Relaxed surfaces of TiSnO4 (P-421m)

Miller indices refer to the conventional cell with roughly a = 4.7 Å, c = 6.2 Å. A slab's termination, or an adsorbate's site, needn't be the most stable one. Unless it was free, the lattice is the bulk crystal's, which may come from another functional.

A (110) slab with H added as an adsorbate (HO24Sn6Ti6, net moment 0.1 μB), relaxed in RPBE with the first 22 atoms held:
37
Lattice="6.2754 0 0 0 6.7493 0 0 0 24.116" pbc="T T F"
O 0.714 5.062 6.137
O 4.004 5.062 6.181
O 5.574 0.433 7.236
O 5.574 2.942 7.236
Ti 5.518 5.062 7.163
O 2.288 0.458 7.261
O 2.288 2.917 7.261
Sn 2.337 5.062 7.409
Sn 3.941 1.687 7.465
Ti 0.743 1.687 7.616
O 0.752 5.062 8.824
O 3.964 5.062 8.758
O 0.705 1.687 9.446
O 3.983 1.687 9.515
Sn 2.326 1.687 10.808
Ti 5.434 1.687 10.808
O 2.282 3.728 10.808
O 5.585 3.654 10.808
Ti 0.747 5.062 10.808
Sn 3.944 5.062 10.808
O 2.282 6.396 10.808
O 5.585 6.47 10.808
O 3.98 1.692 12.14
O 0.708 1.692 12.159
O 3.973 5.042 12.891
O 0.686 5.058 12.875
Ti 0.745 1.67 13.987
Sn 3.934 1.689 14.241
Sn 2.28 5.059 14.171
O 2.209 0.411 14.357
O 5.618 0.359 14.394
O 2.195 2.948 14.407
O 5.636 2.983 14.443
Ti 5.39 5.073 14.353
O 3.96 5.048 15.413
O 0.727 5.088 15.663
H 0.779 4.286 16.209

A (110) slab with H added as an adsorbate (HO24Sn6Ti6, net moment 0.1 μB), relaxed in RPBE with the first 22 atoms held:
37
Lattice="6.2754 0 0 0 6.7493 0 0 0 24.116" pbc="T T F"
O 0.714 5.062 6.137
O 4.004 5.062 6.181
O 5.574 0.433 7.236
O 5.574 2.942 7.236
Ti 5.518 5.062 7.163
O 2.288 0.458 7.261
O 2.288 2.917 7.261
Sn 2.337 5.062 7.409
Sn 3.941 1.687 7.465
Ti 0.743 1.687 7.616
O 0.752 5.062 8.824
O 3.964 5.062 8.758
O 0.705 1.687 9.446
O 3.983 1.687 9.515
Sn 2.326 1.687 10.808
Ti 5.434 1.687 10.808
O 2.282 3.728 10.808
O 5.585 3.654 10.808
Ti 0.747 5.062 10.808
Sn 3.944 5.062 10.808
O 2.282 6.396 10.808
O 5.585 6.47 10.808
O 3.986 1.686 12.121
O 0.716 1.681 12.167
O 0.712 5.083 12.88
O 3.998 5.063 12.923
Ti 0.776 1.695 14.002
Sn 3.97 1.709 14.198
Sn 2.376 5.074 14.186
O 2.254 2.969 14.349
O 2.266 0.428 14.394
O 5.64 0.405 14.429
O 5.652 2.992 14.392
Ti 5.728 5.075 14.357
O 0.761 5.075 15.538
O 3.998 5.011 15.564
H 3.904 5.513 16.388

A (110) slab with H2O added as an adsorbate (H2O25Sn6Ti6), relaxed in RPBE with the first 22 atoms held:
39
Lattice="6.2754 0 0 0 6.7493 0 0 0 24.116" pbc="T T F"
O 0.714 5.062 6.137
O 4.004 5.062 6.181
O 5.574 0.433 7.236
O 5.574 2.942 7.236
Ti 5.518 5.062 7.163
O 2.288 0.458 7.261
O 2.288 2.917 7.261
Sn 2.337 5.062 7.409
Sn 3.941 1.687 7.465
Ti 0.743 1.687 7.616
O 0.752 5.062 8.824
O 3.964 5.062 8.758
O 0.705 1.687 9.446
O 3.983 1.687 9.515
Sn 2.326 1.687 10.808
Ti 5.434 1.687 10.808
O 2.282 3.728 10.808
O 5.585 3.654 10.808
Ti 0.747 5.062 10.808
Sn 3.944 5.062 10.808
O 2.282 6.396 10.808
O 5.585 6.47 10.808
O 0.701 1.72 12.11
O 4.012 1.689 12.125
O 0.722 5.024 12.823
O 4.011 5.035 12.875
Ti 0.765 1.672 13.944
Sn 2.391 5.056 14.145
O 2.259 0.423 14.15
O 5.684 0.385 14.241
Sn 3.959 1.672 14.342
O 2.3 2.957 14.282
Ti 5.709 5.039 14.326
O 5.619 2.982 14.385
O 0.774 5.086 15.464
O 4.014 5.179 15.517
H 3.96 6.001 16.066
O 3.841 1.223 16.326
H 4.567 1.64 16.82

A (110) slab with H2O added as an adsorbate (H2O25Sn6Ti6), relaxed in RPBE with the first 22 atoms held:
39
Lattice="6.2754 0 0 0 6.7493 0 0 0 24.116" pbc="T T F"
O 0.714 5.062 6.137
O 4.004 5.062 6.181
O 5.574 0.433 7.236
O 5.574 2.942 7.236
Ti 5.518 5.062 7.163
O 2.288 0.458 7.261
O 2.288 2.917 7.261
Sn 2.337 5.062 7.409
Sn 3.941 1.687 7.465
Ti 0.743 1.687 7.616
O 0.752 5.062 8.824
O 3.964 5.062 8.758
O 0.705 1.687 9.446
O 3.983 1.687 9.515
Sn 2.326 1.687 10.808
Ti 5.434 1.687 10.808
O 2.282 3.728 10.808
O 5.585 3.654 10.808
Ti 0.747 5.062 10.808
Sn 3.944 5.062 10.808
O 2.282 6.396 10.808
O 5.585 6.47 10.808
O 3.983 1.649 12.075
O 0.7 1.685 12.193
O 0.733 5.07 12.805
O 3.974 5.127 12.858
Sn 3.935 1.599 14.103
Ti 0.742 1.793 14.074
O 2.34 2.919 14.184
Sn 2.331 5.069 14.173
O 5.495 2.941 14.261
O 2.278 0.429 14.374
O 5.586 0.408 14.44
Ti 5.499 5.082 14.432
O 3.999 5.023 15.426
O 0.714 4.909 15.489
O 0.929 2.231 16.398
H 0.825 3.218 16.366
H 0.205 1.904 16.957
